Relaxed surfaces of InSiS3 (R-3)

Miller indices refer to the conventional cell with roughly a = 6.2 Å, c = 22.2 Å. A slab's termination, or an adsorbate's site, needn't be the most stable one. Unless it was free, the lattice is the bulk crystal's, which may come from another functional.

A (0001) slab (4 In, 12 S and 4 Si atoms), relaxed in r2SCAN:
20
Lattice="6.235 0 0 -3.1175 5.3997 0 0 0 24.4672" pbc="T T F"
S 2.064 0.002 7.172
S 5.201 1.787 7.172
S 2.087 3.611 7.172
Si 0 0 7.729
In 3.118 1.8 8.849
In 0 3.6 8.842
Si 0 0 9.984
S 1.032 1.793 10.526
S -2.081 3.609 10.526
S 1.049 5.397 10.526
S -1.032 1.807 13.941
S 2.069 3.602 13.941
S -1.036 5.39 13.941
Si 0 3.6 14.483
In 0 0 15.625
In 3.118 1.8 15.619
Si 0 3.6 16.738
S 1.034 1.813 17.296
S -2.064 3.598 17.296
S 1.031 5.388 17.296
